Relaxed point defects in PbSn2O6 (Pbcn)

Each is one defect in a periodic cell, named by the atoms that it adds and removes. Nearby atoms may have rearranged, and its site needn't be the most stable one. Unless it was free, the lattice is the bulk crystal's, which may come from another functional.

One interstitial O atom (O97Pb16Sn32, charge -2), loosely relaxed in r2SCAN:
145
Lattice="0 -11.6467 0 0 -5.8233 10.6173 -14.5011 0 0" pbc="T T T"
O -1.373 -3.454 0.249
O -1.341 -9.272 0.279
O -5.924 -6.373 0.316
O -5.906 -0.546 0.256
O -6.08 -9.363 0.399
O -1.191 -6.439 0.412
O -6.112 -3.523 0.449
O -1.2 -0.614 0.415
O -10.993 -9.383 0.526
O -10.769 -6.482 0.512
O -10.98 -3.553 0.517
O -10.788 -0.643 0.515
Sn -4.774 -10.704 1.226
Sn -2.484 -1.967 1.249
Pb -0.013 -10.605 1.336
Sn -2.465 -7.774 1.254
Sn -4.833 -4.861 1.289
Pb -0.018 -4.743 1.296
Pb -7.245 -1.819 1.345
Sn -9.71 -10.685 1.433
Sn -12.057 -7.778 1.411
Pb -7.249 -7.729 1.365
Sn -9.718 -4.882 1.413
Sn -12.056 -1.95 1.426
O -3.748 -12.308 2.147
O -3.513 -9.379 2.129
O -3.507 -3.588 2.128
O -3.747 -6.474 2.158
O -13.335 -6.44 2.235
O -8.446 -3.527 2.233
O -13.373 -12.294 2.253
O -8.412 -9.385 2.294
O -8.635 -12.209 2.384
O -13.173 -9.278 2.376
O -8.611 -6.386 2.375
O -13.126 -3.497 2.355
O -5.905 -11.107 2.838
O -1.232 -2.45 2.835
O -1.335 -8.195 2.928
O -5.941 -5.271 2.964
O -1.173 -5.237 3.048
O -10.892 -11.052 3.098
O -1.206 -11.037 3.074
O -6.071 -8.145 3.101
O -6.084 -2.289 3.099
O -10.987 -8.098 3.177
O -10.782 -5.192 3.177
O -10.991 -2.276 3.182
Sn -2.468 -9.673 3.893
Sn -4.819 -6.773 3.91
Sn -2.421 -3.883 3.879
Pb -0.075 -12.729 4.008
Sn -4.859 -12.572 4.001
Pb -0.002 -6.88 3.982
Pb -7.301 -3.94 3.992
Sn -9.752 -12.585 4.086
Pb -7.202 -9.883 4.078
Sn -12.055 -9.699 4.07
Sn -9.706 -6.792 4.081
Sn -12.056 -3.878 4.069
O -3.308 -13.841 4.542
O -3.774 -10.934 4.772
O -3.491 -8.044 4.766
O -3.743 -5.153 4.785
O -8.43 -13.885 4.919
O -13.367 -11.029 4.881
O -8.922 -10.897 4.911
O -8.399 -8.101 4.895
O -13.346 -5.203 4.902
O -13.179 -14.025 5.027
O -13.168 -8.182 5.026
O -8.627 -5.264 5.024
O -6.486 -11.663 5.233
O -1.362 -9.277 5.592
O -5.916 -6.34 5.594
O -1.4 -3.433 5.62
O -1.189 -6.435 5.723
O -6.122 -3.552 5.715
O -10.836 -12.298 5.839
O -1.227 -12.249 5.758
O -5.974 -9.206 5.773
O -10.775 -6.463 5.841
O -10.997 -3.566 5.829
O -11.046 -9.37 5.856
O -4.802 -12.915 6.17
Sn -2.69 -13.499 6.531
Sn -4.822 -10.765 6.549
Sn -2.48 -7.777 6.547
Sn -4.811 -4.854 6.541
Pb -7.074 -13.358 6.573
Pb -0.011 -10.587 6.637
Pb -7.245 -7.667 6.645
Pb -0.057 -4.726 6.633
Sn -12.068 -13.621 6.727
Sn -9.75 -10.686 6.734
Sn -12.068 -7.759 6.732
Sn -9.69 -4.839 6.734
O -3.568 -9.349 7.434
O -3.739 -6.448 7.433
O -3.571 -15.177 7.456
O -8.401 -15.131 7.516
O -13.334 -12.27 7.547
O -8.438 -9.354 7.549
O -13.357 -6.422 7.548
O -8.616 -12.196 7.644
O -13.171 -15.111 7.696
O -13.172 -9.262 7.694
O -8.599 -6.358 7.693
O -3.385 -12.002 7.833
O -1.388 -13.997 8.196
O -5.938 -11.117 8.239
O -1.389 -8.167 8.243
O -5.91 -5.263 8.239
O -6.101 -13.884 8.435
O -6.106 -8.094 8.419
O -1.195 -5.192 8.389
O -10.986 -13.919 8.483
O -10.792 -11 8.491
O -1.019 -10.898 8.474
O -10.995 -8.075 8.491
O -10.777 -5.167 8.48
Sn -2.461 -15.476 9.194
Sn -4.774 -12.563 9.246
Sn -2.51 -9.72 9.176
Sn -4.791 -6.764 9.194
Pb -7.267 -15.582 9.264
Pb -0.04 -12.72 9.269
Pb -7.263 -9.777 9.301
Pb -0.033 -6.89 9.29
Sn -12.055 -15.515 9.385
Sn -9.694 -12.607 9.358
Sn -12.065 -9.688 9.384
Sn -9.714 -6.768 9.384
O -3.725 -16.808 10.079
O -3.538 -13.919 10.138
O -3.536 -8.081 10.09
O -13.337 -16.861 10.203
O -8.452 -13.947 10.231
O -13.293 -11.067 10.225
O -3.773 -10.947 10.185
O -8.436 -8.102 10.218
O -8.613 -16.906 10.342
O -13.163 -14.008 10.33
O -8.615 -11.092 10.326
O -13.172 -8.19 10.348

One interstitial O atom (O97Pb16Sn32, charge -1, atomic moments summing to 0.9 μB), loosely relaxed in r2SCAN:
145
Lattice="0 -11.6467 0 0 -5.8233 10.6173 -14.5011 0 0" pbc="T T T"
O -1.345 -9.27 0.285
O -5.915 -6.369 0.306
O -1.36 -3.441 0.273
O -5.905 -0.539 0.252
O -6.088 -9.349 0.403
O -1.187 -6.436 0.416
O -6.096 -3.517 0.423
O -1.194 -0.606 0.417
O -10.996 -9.382 0.527
O -10.777 -6.471 0.515
O -10.988 -3.552 0.518
O -10.789 -0.642 0.517
Sn -4.778 -10.682 1.21
Sn -2.478 -1.951 1.247
Pb -0.011 -10.589 1.335
Sn -2.465 -7.77 1.254
Sn -4.824 -4.857 1.268
Pb -0.013 -4.75 1.31
Pb -7.251 -1.825 1.326
Sn -9.721 -10.689 1.43
Sn -12.054 -7.774 1.413
Pb -7.256 -7.703 1.351
Sn -9.721 -4.873 1.412
Sn -12.057 -1.951 1.421
O -3.745 -12.29 2.141
O -3.519 -9.374 2.133
O -3.519 -3.566 2.129
O -13.359 -12.276 2.243
O -3.743 -6.465 2.155
O -13.333 -6.433 2.238
O -8.443 -3.522 2.224
O -8.431 -9.368 2.269
O -8.623 -12.202 2.385
O -13.171 -9.272 2.379
O -8.612 -6.375 2.372
O -13.15 -3.472 2.367
O -5.917 -11.085 2.829
O -1.351 -8.183 2.94
O -1.305 -2.393 2.894
O -5.93 -5.266 2.954
O -6.067 -2.312 3.047
O -10.854 -11.033 3.131
O -1.201 -11.027 3.074
O -6.079 -8.131 3.094
O -1.18 -5.211 3.059
O -10.989 -8.089 3.175
O -10.78 -5.179 3.177
O -10.996 -2.268 3.177
Sn -4.851 -12.575 3.927
Sn -2.473 -9.677 3.895
Sn -4.814 -6.769 3.904
Sn -2.452 -3.864 3.883
Pb -0.037 -12.708 3.995
Pb -7.229 -9.866 4.015
Pb -0.004 -6.873 3.981
Pb -7.291 -3.94 3.981
Sn -9.739 -12.596 4.082
Sn -12.054 -9.689 4.07
Sn -9.71 -6.783 4.074
Sn -12.058 -3.869 4.068
O -3.446 -13.878 4.678
O -3.8 -10.945 4.769
O -3.521 -8.066 4.789
O -3.74 -5.161 4.79
O -8.479 -13.948 4.924
O -13.357 -11.02 4.887
O -8.411 -8.109 4.883
O -13.345 -5.197 4.9
O -13.173 -14.013 5.029
O -8.813 -10.959 4.951
O -13.168 -8.178 5.027
O -8.61 -5.273 5.029
O -6.459 -11.933 5.141
O -1.371 -9.281 5.595
O -5.914 -6.352 5.597
O -1.386 -3.441 5.604
O -1.213 -12.246 5.736
O -6.062 -9.307 5.748
O -1.182 -6.428 5.724
O -6.082 -3.506 5.702
O -10.817 -12.29 5.835
O -11.023 -9.366 5.843
O -10.774 -6.463 5.835
O -11.002 -3.562 5.828
O -4.89 -12.722 6.378
Sn -2.555 -13.559 6.55
Sn -2.464 -7.767 6.548
Sn -4.81 -4.852 6.542
Pb -7.169 -13.427 6.612
Sn -4.807 -10.676 6.565
Pb -0.008 -10.581 6.64
Pb -7.273 -7.662 6.63
Pb -0.033 -4.736 6.642
Sn -12.061 -13.61 6.727
Sn -9.746 -10.682 6.73
Sn -12.064 -7.761 6.726
Sn -9.704 -4.845 6.725
O -3.539 -9.359 7.449
O -3.737 -6.451 7.434
O -8.412 -15.154 7.528
O -3.565 -15.168 7.455
O -13.338 -12.266 7.545
O -8.439 -9.351 7.545
O -13.347 -6.426 7.551
O -13.159 -15.109 7.689
O -8.612 -12.183 7.661
O -13.166 -9.266 7.689
O -8.605 -6.353 7.693
O -3.36 -12.146 7.808
O -1.325 -14.041 8.212
O -1.373 -8.171 8.245
O -5.91 -5.256 8.237
O -5.899 -11.083 8.258
O -1.075 -10.94 8.444
O -6.092 -8.102 8.374
O -1.202 -5.205 8.378
O -10.985 -13.911 8.482
O -6.133 -13.899 8.451
O -10.79 -10.996 8.487
O -10.992 -8.078 8.484
O -10.778 -5.164 8.481
Sn -2.456 -15.485 9.201
Sn -4.785 -12.589 9.235
Sn -2.479 -9.698 9.205
Sn -4.797 -6.767 9.187
Pb -7.277 -15.599 9.282
Pb -0.024 -12.712 9.282
Pb -7.264 -9.776 9.295
Pb -0.022 -6.879 9.293
Sn -12.053 -15.51 9.384
Sn -9.704 -12.6 9.368
Sn -12.062 -9.684 9.382
Sn -9.723 -6.767 9.38
O -3.724 -16.814 10.077
O -3.538 -13.929 10.138
O -3.531 -8.076 10.091
O -13.342 -16.85 10.201
O -8.461 -13.946 10.229
O -13.311 -11.046 10.216
O -3.751 -10.966 10.157
O -8.434 -8.1 10.202
O -8.615 -16.916 10.347
O -13.158 -14.004 10.334
O -8.615 -11.089 10.328
O -13.167 -8.184 10.342

One interstitial Pb atom (O96Pb17Sn32, charge +4), loosely relaxed in r2SCAN:
145
Lattice="0 -11.6467 0 0 -5.8233 10.6173 -14.5011 0 0" pbc="T T T"
O -1.349 -9.294 0.291
O -5.904 -6.388 0.307
O -1.349 -3.484 0.287
O -5.87 -0.579 0.252
O -1.159 -6.466 0.449
O -6.093 -3.556 0.415
O -1.171 -0.659 0.421
O -6.09 -9.39 0.499
O -10.756 -6.454 0.541
O -11.009 -3.517 0.489
O -10.804 -0.669 0.479
O -10.957 -9.381 0.573
Sn -4.703 -10.73 1.163
Sn -2.455 -2.004 1.23
Sn -9.698 -10.784 1.294
Pb -0.047 -10.635 1.296
Sn -2.461 -7.788 1.257
Sn -4.797 -4.873 1.254
Pb -14.493 -4.77 1.319
Sn -9.689 -4.784 1.339
Pb -7.242 -1.857 1.296
Sn -12.04 -7.744 1.411
Pb -7.23 -7.645 1.382
Sn -12.111 -1.936 1.396
O -3.655 -12.297 2.136
O -3.53 -9.403 2.148
O -3.734 -6.478 2.15
O -3.536 -3.567 2.161
O -13.291 -12.187 2.324
O -8.357 -9.492 2.347
O -13.197 -9.241 2.326
O -13.292 -6.419 2.276
O -8.438 -3.474 2.272
O -8.682 -12.222 2.382
O -8.627 -6.308 2.375
O -13.22 -3.401 2.38
O -5.909 -11.325 2.75
O -1.352 -8.187 2.948
O -5.93 -5.321 2.936
O -1.363 -2.392 2.932
O -1.185 -5.212 3.048
O -6.022 -2.335 3.021
O -1.115 -10.994 3.119
O -6.035 -8.154 3.115
O -10.826 -4.989 3.09
O -10.818 -10.852 3.223
O -11.059 -2.191 3.18
O -10.955 -7.912 3.261
Sn -4.713 -12.694 3.869
Sn -2.449 -9.685 3.9
Sn -4.757 -6.756 3.919
Sn -2.451 -3.895 3.904
Pb -0.084 -12.759 4.007
Pb -0.04 -6.835 3.974
Pb -7.174 -3.918 3.98
Sn -9.701 -12.699 4.088
Pb -6.627 -9.996 4.062
Sn -12.473 -9.822 4.062
Pb -9.561 -9.306 4.072
Sn -9.754 -6.343 4.089
Sn -12.128 -3.787 4.082
O -3.855 -10.93 4.716
O -3.501 -13.948 4.819
O -3.527 -8.102 4.807
O -8.389 -7.787 4.824
O -3.731 -5.178 4.811
O -8.318 -13.856 4.911
O -13.318 -5.207 4.899
O -8.564 -10.956 4.994
O -13.184 -8.193 5.023
O -13.202 -13.991 5.081
O -13.388 -11.198 5.053
O -8.609 -5.044 5.103
O -5.935 -12.108 5.502
O -1.344 -9.301 5.595
O -5.928 -6.347 5.583
O -1.327 -3.467 5.581
O -1.273 -12.246 5.732
O -10.964 -9.444 5.736
O -1.17 -6.438 5.735
O -6.02 -3.489 5.74
O -10.729 -12.288 5.835
O -10.98 -3.491 5.817
O -6.029 -9.304 5.879
O -10.781 -6.398 5.856
Sn -2.44 -13.653 6.581
Sn -4.723 -10.747 6.614
Sn -2.44 -7.793 6.555
Sn -4.781 -4.875 6.573
Pb -14.491 -4.759 6.649
Pb -7.176 -13.502 6.687
Pb -0.105 -10.62 6.738
Sn -12.067 -7.748 6.703
Pb -7.235 -7.588 6.711
Sn -12.066 -13.589 6.762
Sn -9.734 -4.76 6.816
Sn -9.718 -10.778 6.862
O -3.736 -6.505 7.432
O -3.507 -15.23 7.464
O -3.748 -12.361 7.45
O -3.495 -9.409 7.461
O -8.436 -9.347 7.493
O -8.403 -15.13 7.629
O -13.35 -12.274 7.6
O -13.105 -9.336 7.608
O -13.322 -6.438 7.551
O -13.14 -15.121 7.706
O -8.57 -12.231 7.734
O -8.629 -6.345 7.675
O -5.912 -11.166 8.236
O -1.316 -8.251 8.229
O -5.922 -5.327 8.233
O -1.316 -14.051 8.251
O -6.038 -13.977 8.421
O -1.238 -11.106 8.44
O -6.066 -8.163 8.384
O -10.972 -8.139 8.413
O -1.177 -5.239 8.373
O -10.96 -13.947 8.496
O -10.796 -11.057 8.538
O -10.769 -5.184 8.535
Sn -2.43 -15.527 9.204
Sn -4.773 -12.628 9.248
Sn -2.465 -9.71 9.231
Sn -4.773 -6.821 9.183
Pb -7.201 -15.64 9.334
Pb -0.002 -12.752 9.336
Pb -7.232 -9.828 9.269
Pb -0.022 -6.896 9.27
Sn -9.72 -6.846 9.345
Sn -12.058 -15.531 9.408
Sn -9.69 -12.675 9.435
Sn -12.077 -9.699 9.363
O -3.699 -16.862 10.048
O -3.515 -13.949 10.122
O -3.743 -11.021 10.115
O -3.519 -8.119 10.098
O -13.325 -16.885 10.219
O -13.334 -11.044 10.202
O -8.441 -8.172 10.188
O -8.547 -17.01 10.314
O -8.43 -14.007 10.313
O -8.585 -11.119 10.312
O -13.175 -8.19 10.308
O -13.129 -14.029 10.363

One interstitial Pb atom (O96Pb17Sn32, charge +2), loosely relaxed in r2SCAN:
145
Lattice="0 -11.6467 0 0 -5.8233 10.6173 -14.5011 0 0" pbc="T T T"
O -1.341 -9.222 0.245
O -5.945 -6.308 0.247
O -1.344 -3.382 0.258
O -5.931 -0.506 0.27
O -6.077 -9.319 0.401
O -10.778 -6.413 0.45
O -1.187 -6.39 0.444
O -1.225 -0.569 0.445
O -6.034 -3.458 0.461
O -10.775 -0.606 0.526
O -10.974 -9.367 0.559
O -10.947 -3.491 0.573
Sn -4.818 -10.678 1.223
Sn -2.486 -7.733 1.201
Sn -4.799 -4.847 1.249
Pb -7.232 -7.658 1.296
Pb -0.015 -4.722 1.298
Sn -2.479 -1.929 1.26
Sn -9.686 -10.671 1.427
Pb -0.058 -10.555 1.354
Sn -12.042 -7.708 1.368
Sn -9.677 -4.853 1.395
Pb -7.247 -1.804 1.354
Sn -12.06 -1.871 1.463
O -3.741 -12.257 2.136
O -3.566 -9.338 2.067
O -3.751 -6.439 2.115
O -3.524 -3.538 2.129
O -8.425 -9.318 2.24
O -13.308 -6.38 2.214
O -8.423 -3.506 2.23
O -13.327 -12.193 2.311
O -13.198 -9.189 2.332
O -8.578 -6.361 2.336
O -13.161 -3.426 2.347
O -8.606 -12.171 2.389
O -5.91 -11.088 2.921
O -1.388 -8.153 2.871
O -5.922 -5.248 2.919
O -1.356 -2.355 2.927
O -1.176 -10.979 3.131
O -10.94 -8.058 3.115
O -6.087 -8.074 3.059
O -10.743 -5.204 3.138
O -1.164 -5.178 3.061
O -6.089 -2.267 3.083
O -10.773 -10.991 3.199
O -10.986 -2.266 3.186
Sn -2.551 -9.635 3.801
Sn -4.79 -12.587 3.891
Pb -7.209 -9.75 3.939
Sn -12.042 -9.596 3.928
Pb -0.017 -6.887 3.946
Sn -4.813 -6.722 3.866
Sn -2.457 -3.86 3.885
Pb -0.022 -12.74 4.011
Sn -9.65 -6.787 4.04
Pb -7.264 -3.954 3.963
Sn -12.063 -3.938 3.993
Sn -9.708 -12.62 4.055
O -3.53 -13.905 4.779
O -3.732 -10.97 4.776
O -3.623 -8.067 4.765
O -3.733 -5.158 4.788
O -8.452 -13.949 4.911
O -13.34 -10.92 4.898
O -8.457 -8.179 4.943
O -13.31 -5.256 4.903
O -13.099 -14.067 5.029
O -8.551 -11.133 4.977
O -13.062 -8.162 5.028
O -8.535 -5.326 5.019
O -1.382 -9.021 5.374
O -5.903 -12.183 5.58
O -5.9 -6.333 5.572
O -1.329 -3.415 5.562
O -1.211 -12.255 5.743
O -6.126 -9.371 5.749
O -1.232 -6.378 5.676
O -10.9 -3.729 5.734
O -6.072 -3.514 5.693
O -10.687 -6.535 5.83
O -10.774 -12.413 5.916
O -10.943 -9.524 5.865
Sn -2.492 -13.624 6.547
Sn -4.802 -10.688 6.534
Sn -2.542 -7.681 6.497
Sn -4.804 -4.838 6.537
Pb -7.208 -13.531 6.616
Pb -7.181 -7.629 6.638
Pb -0.068 -4.8 6.62
Sn -11.968 -14.019 6.737
Pb -12.27 -11.05 6.704
Sn -9.338 -10.598 6.712
Pb -0.628 -10.379 6.704
Sn -12.045 -7.683 6.744
Sn -9.62 -4.943 6.728
O -3.532 -15.201 7.441
O -3.739 -12.283 7.433
O -3.424 -9.433 7.36
O -8.423 -15.173 7.536
O -13.325 -12.621 7.5
O -3.757 -6.428 7.453
O -13.421 -6.505 7.553
O -13.114 -15.336 7.737
O -8.554 -12.19 7.685
O -13.13 -9.348 7.685
O -8.366 -9.214 7.663
O -8.538 -6.383 7.724
O -1.33 -8.262 8.142
O -1.328 -14.048 8.207
O -5.914 -11.079 8.224
O -5.926 -5.261 8.217
O -6.076 -13.936 8.376
O -10.801 -10.952 8.371
O -5.992 -8.127 8.368
O -1.234 -5.242 8.382
O -10.94 -13.99 8.503
O -10.98 -8.078 8.489
O -10.759 -5.23 8.466
O -1.283 -11.102 8.555
Sn -2.47 -15.504 9.2
Sn -4.809 -12.578 9.189
Sn -4.814 -6.726 9.212
Pb -7.254 -15.613 9.288
Sn -2.529 -9.637 9.252
Pb -0.078 -6.879 9.324
Pb -0.044 -12.775 9.358
Sn -9.691 -12.624 9.354
Pb -7.158 -9.76 9.363
Sn -9.678 -6.781 9.404
Sn -12.021 -15.611 9.46
Sn -12.02 -9.587 9.507
O -3.754 -16.79 10.092
O -3.52 -13.87 10.062
O -13.32 -11.01 10.13
O -3.78 -10.963 10.1
O -3.519 -8.023 10.086
O -8.426 -13.937 10.191
O -8.394 -8.102 10.23
O -13.354 -16.888 10.261
O -8.599 -16.903 10.346
O -13.118 -14.025 10.31
O -8.655 -11.036 10.253
O -13.165 -8.133 10.383

One interstitial Pb atom (O96Pb17Sn32, charge +3, atomic moments summing to 0.9 μB), loosely relaxed in r2SCAN:
145
Lattice="0 -11.6467 0 0 -5.8233 10.6173 -14.5011 0 0" pbc="T T T"
O -1.337 -9.224 0.25
O -5.939 -6.306 0.25
O -1.343 -3.384 0.26
O -5.932 -0.505 0.273
O -6.076 -9.317 0.4
O -10.78 -6.413 0.444
O -1.184 -6.391 0.43
O -1.221 -0.571 0.444
O -6.03 -3.455 0.462
O -10.782 -0.607 0.522
O -10.978 -9.369 0.558
O -10.954 -3.493 0.568
Sn -4.819 -10.675 1.226
Sn -2.483 -7.733 1.203
Pb -7.23 -7.658 1.296
Sn -4.795 -4.846 1.251
Pb -0.016 -4.723 1.295
Sn -2.479 -1.927 1.265
Sn -9.688 -10.671 1.426
Pb -0.055 -10.557 1.355
Sn -12.037 -7.708 1.367
Sn -9.677 -4.852 1.391
Pb -7.249 -1.804 1.354
Sn -12.062 -1.873 1.46
O -3.738 -12.253 2.141
O -3.561 -9.338 2.069
O -3.743 -6.436 2.118
O -3.519 -3.535 2.133
O -8.426 -9.317 2.241
O -13.308 -6.381 2.213
O -8.424 -3.506 2.229
O -13.326 -12.193 2.323
O -13.201 -9.191 2.333
O -8.578 -6.361 2.332
O -13.166 -3.428 2.342
O -8.61 -12.17 2.388
O -5.908 -11.086 2.925
O -1.383 -8.152 2.879
O -5.916 -5.247 2.921
O -1.351 -2.349 2.934
O -1.172 -10.982 3.132
O -10.943 -8.06 3.114
O -6.083 -8.073 3.059
O -10.745 -5.206 3.133
O -1.164 -5.175 3.055
O -6.089 -2.266 3.082
O -10.782 -10.993 3.202
O -10.989 -2.268 3.182
Sn -2.55 -9.639 3.802
Sn -4.791 -12.588 3.894
Pb -7.208 -9.747 3.938
Sn -12.047 -9.594 3.928
Pb -0.014 -6.879 3.94
Sn -4.807 -6.724 3.868
Sn -2.457 -3.858 3.888
Pb -0.023 -12.736 4.016
Sn -9.647 -6.788 4.036
Pb -7.262 -3.955 3.961
Sn -12.063 -3.938 3.987
Sn -9.709 -12.624 4.053
O -3.524 -13.901 4.783
O -3.728 -10.971 4.78
O -3.609 -8.07 4.768
O -3.727 -5.16 4.793
O -8.454 -13.95 4.912
O -13.369 -10.901 4.933
O -8.457 -8.181 4.947
O -13.314 -5.252 4.905
O -13.105 -14.061 5.023
O -8.555 -11.133 4.973
O -13.065 -8.155 5.02
O -8.535 -5.326 5.017
O -1.365 -9.031 5.381
O -5.901 -12.185 5.584
O -5.894 -6.336 5.574
O -1.326 -3.412 5.568
O -1.229 -6.385 5.67
O -10.91 -3.732 5.732
O -6.071 -3.515 5.691
O -1.211 -12.241 5.751
O -6.127 -9.372 5.751
O -10.69 -6.537 5.825
O -10.779 -12.427 5.913
O -10.943 -9.523 5.863
Sn -4.803 -10.689 6.536
Sn -2.541 -7.678 6.502
Sn -4.803 -4.836 6.54
Sn -2.493 -13.623 6.552
Pb -7.209 -13.535 6.615
Pb -7.178 -7.626 6.64
Pb -0.071 -4.803 6.619
Sn -11.977 -14.023 6.734
Pb -12.241 -11.057 6.703
Sn -9.321 -10.587 6.71
Pb -0.64 -10.375 6.709
Sn -12.049 -7.682 6.735
Sn -9.621 -4.943 6.725
O -3.527 -15.2 7.446
O -3.733 -12.279 7.438
O -3.41 -9.439 7.357
O -8.427 -15.173 7.538
O -13.339 -12.609 7.485
O -3.754 -6.427 7.458
O -13.426 -6.513 7.554
O -13.125 -15.334 7.738
O -8.558 -12.189 7.679
O -13.161 -9.381 7.661
O -8.367 -9.205 7.671
O -8.544 -6.386 7.722
O -1.324 -8.264 8.141
O -1.323 -14.04 8.212
O -5.912 -11.077 8.228
O -5.927 -5.261 8.218
O -6.076 -13.936 8.374
O -10.8 -10.945 8.37
O -5.986 -8.128 8.367
O -1.232 -5.24 8.378
O -10.95 -13.987 8.5
O -1.264 -11.092 8.543
O -11 -8.085 8.48
O -10.766 -5.235 8.46
Sn -2.47 -15.503 9.205
Sn -4.809 -12.58 9.192
Sn -4.815 -6.724 9.215
Pb -7.257 -15.614 9.289
Sn -2.532 -9.631 9.254
Pb -0.077 -6.875 9.325
Pb -0.032 -12.782 9.356
Sn -9.689 -12.627 9.352
Pb -7.155 -9.759 9.367
Sn -9.684 -6.785 9.401
Sn -12.02 -15.614 9.458
Sn -12.027 -9.592 9.503
O -3.752 -16.79 10.097
O -3.516 -13.869 10.064
O -13.323 -11.017 10.129
O -3.771 -10.964 10.1
O -3.514 -8.019 10.088
O -8.426 -13.938 10.191
O -8.656 -11.036 10.249
O -8.398 -8.103 10.231
O -13.354 -16.89 10.264
O -8.606 -16.904 10.343
O -13.118 -14.027 10.31
O -13.173 -8.138 10.377

One interstitial Sn atom (O96Pb16Sn33, charge +4), loosely relaxed in r2SCAN:
145
Lattice="0 -11.6467 0 0 -5.8233 10.6173 -14.5011 0 0" pbc="T T T"
O -1.349 -9.293 0.288
O -5.902 -6.387 0.307
O -1.349 -3.482 0.288
O -5.873 -0.576 0.256
O -6.09 -3.552 0.419
O -1.171 -0.659 0.419
O -6.115 -9.399 0.519
O -10.748 -6.458 0.548
O -1.152 -6.468 0.452
O -11.007 -3.519 0.491
O -10.799 -0.664 0.486
O -10.958 -9.385 0.57
Sn -4.708 -10.728 1.17
Sn -2.458 -2.001 1.231
Sn -9.692 -10.774 1.302
Pb -0.049 -10.637 1.292
Sn -2.46 -7.789 1.257
Sn -4.795 -4.873 1.254
Pb -14.489 -4.771 1.317
Sn -9.689 -4.786 1.345
Pb -7.241 -1.854 1.301
Sn -12.029 -7.752 1.416
Pb -7.237 -7.64 1.379
Sn -12.108 -1.936 1.396
O -3.66 -12.296 2.139
O -3.529 -9.402 2.149
O -3.731 -6.477 2.151
O -3.535 -3.566 2.161
O -13.283 -12.184 2.327
O -13.198 -9.24 2.32
O -13.277 -6.423 2.282
O -8.441 -3.471 2.276
O -8.679 -12.215 2.387
O -8.43 -9.467 2.425
O -8.608 -6.298 2.376
O -13.211 -3.405 2.38
O -5.908 -11.303 2.768
O -1.351 -8.187 2.948
O -5.923 -5.314 2.938
O -1.363 -2.389 2.931
O -1.181 -5.206 3.048
O -6.028 -2.326 3.029
O -1.106 -10.991 3.123
O -6.049 -8.14 3.11
O -10.812 -5.014 3.104
O -10.796 -10.813 3.243
O -11.052 -2.193 3.178
O -10.896 -7.98 3.258
Sn -4.721 -12.68 3.877
Sn -2.448 -9.687 3.902
Sn -4.757 -6.757 3.918
Sn -2.455 -3.891 3.904
Pb -0.079 -12.763 4.009
Pb -6.694 -9.967 4.045
Pb -0.041 -6.833 3.972
Pb -7.178 -3.921 3.98
Sn -9.7 -12.697 4.089
Sn -12.487 -9.824 4.056
Sn -9.611 -9.336 4.071
Sn -9.734 -6.39 4.086
Sn -12.116 -3.798 4.081
O -3.837 -10.941 4.728
O -3.506 -13.945 4.818
O -3.526 -8.102 4.806
O -8.459 -7.904 4.815
O -3.732 -5.179 4.813
O -8.322 -13.854 4.914
O -13.317 -5.208 4.899
O -8.61 -10.889 4.96
O -13.17 -8.187 5.013
O -13.191 -13.995 5.077
O -13.379 -11.202 5.058
O -8.59 -5.085 5.102
O -5.948 -12.103 5.506
O -1.337 -9.297 5.594
O -5.937 -6.355 5.581
O -1.328 -3.464 5.58
O -1.265 -12.249 5.734
O -10.919 -9.428 5.685
O -1.171 -6.437 5.735
O -6.024 -3.492 5.741
O -10.726 -12.283 5.832
O -10.779 -6.397 5.848
O -10.97 -3.493 5.815
O -6.032 -9.301 5.858
Sn -2.445 -13.649 6.579
Sn -4.733 -10.738 6.606
Sn -2.44 -7.792 6.555
Sn -4.784 -4.878 6.573
Pb -14.491 -4.757 6.648
Pb -7.174 -13.502 6.688
Pb -0.104 -10.621 6.739
Sn -12.058 -7.746 6.696
Pb -7.252 -7.609 6.688
Sn -12.061 -13.59 6.759
Sn -9.728 -4.77 6.807
Sn -9.716 -10.767 6.854
O -3.753 -12.356 7.446
O -3.737 -6.504 7.433
O -3.51 -15.229 7.462
O -3.496 -9.408 7.459
O -8.433 -9.35 7.503
O -13.321 -6.442 7.546
O -8.402 -15.133 7.625
O -13.348 -12.276 7.599
O -13.083 -9.344 7.591
O -13.136 -15.121 7.704
O -8.572 -12.226 7.725
O -8.625 -6.352 7.672
O -5.912 -11.158 8.238
O -1.311 -8.252 8.227
O -5.92 -5.32 8.237
O -1.32 -14.049 8.251
O -6.043 -13.971 8.43
O -1.233 -11.104 8.443
O -6.073 -8.156 8.378
O -10.965 -8.138 8.409
O -1.177 -5.236 8.372
O -10.957 -13.943 8.495
O -10.794 -11.053 8.531
O -10.765 -5.185 8.53
Sn -2.436 -15.526 9.203
Sn -4.771 -12.622 9.246
Sn -2.464 -9.707 9.23
Sn -4.78 -6.821 9.183
Pb -7.203 -15.639 9.334
Pb 0.001 -12.756 9.335
Pb -7.229 -9.82 9.273
Pb -0.021 -6.894 9.267
Sn -9.718 -6.842 9.348
Sn -12.054 -15.531 9.405
Sn -9.688 -12.667 9.431
Sn -12.073 -9.696 9.361
O -3.705 -16.857 10.052
O -3.519 -13.948 10.124
O -3.739 -11.019 10.116
O -3.518 -8.115 10.096
O -13.324 -16.884 10.216
O -13.332 -11.041 10.198
O -8.441 -8.167 10.195
O -8.549 -17.002 10.319
O -8.437 -14.008 10.316
O -8.584 -11.116 10.314
O -13.17 -8.186 10.305
O -13.121 -14.025 10.363
